Relaxed crystal structures

Ca3PbO (Pm-3m), no spin, relaxed in r2SCAN:
{"group": "Pm-3m", "cell": {"a": 4.837}, "sites": [["Pb", "1a", 0, 0, 0], ["Ca", "3c", 0, 0.5, 0.5], ["O", "1b", 0.5, 0.5, 0.5]]}
